Relaxed structures from a DFT study of gaseous Ga(vinyl)3; name: trivinylgallium

They can include metastable forms and fragments. An ion may have rearranged or come apart. Learned potentials proposed many of the starting structures.

The neutral form of Ga(vinyl)3 (6 C, 1 Ga and 9 H atoms, singlet), relaxed in ωB97X-D3(BJ):
16
pbc="F F F"
Ga 0 0 0
C -0.281 2.623 1.14
C 0.408 1.892 0.251
H -1.087 2.188 1.746
H -0.084 3.689 1.314
H 1.198 2.404 -0.313
C -1.692 -2.144 0.894
C -1.415 -0.841 1.049
H -1.139 -2.772 0.183
H -2.48 -2.657 1.461
H -2.014 -0.286 1.782
C 1.975 -0.479 -2.031
C 1.002 -1.05 -1.305
H 2.565 -1.031 -2.775
H 2.236 0.581 -1.916
H 0.808 -2.116 -1.479

The cation of Ga(vinyl)3 (6 C, 1 Ga and 9 H atoms, charge +1, doublet), relaxed in ωB97X-D3(BJ):
16
pbc="F F F"
Ga -0.194 -0.349 -0.208
C 0.075 2.26 1.07
C -0.165 1.831 -0.158
H -0.352 1.793 1.969
H 0.773 3.099 1.236
H -0.091 2.264 -1.164
C -1.909 -2.117 1.134
C -1.634 -0.814 0.961
H -1.349 -2.916 0.635
H -2.72 -2.448 1.795
H -2.235 -0.058 1.476
C 2.187 -0.117 -1.758
C 1.186 -0.929 -1.389
H 2.994 -0.462 -2.416
H 2.261 0.925 -1.426
H 1.174 -1.962 -1.756

The anion of Ga(vinyl)3 (6 C, 1 Ga and 9 H atoms, charge -1, doublet), relaxed in ωB97X-D3(BJ):
16
pbc="F F F"
Ga 0.476 -0.169 0.501
C -0.381 2.653 1.032
C 0.511 1.821 0.456
H -1.271 2.271 1.552
H -0.276 3.75 1.021
H 1.364 2.319 -0.035
C -1.796 -2.102 0.778
C -1.228 -0.946 1.177
H -1.364 -2.706 -0.033
H -2.714 -2.51 1.232
H -1.751 -0.428 1.999
C 1.861 -0.439 -2.142
C 1.182 -1.04 -1.144
H 2.277 -0.987 -3.002
H 2.04 0.646 -2.143
H 1.068 -2.133 -1.249
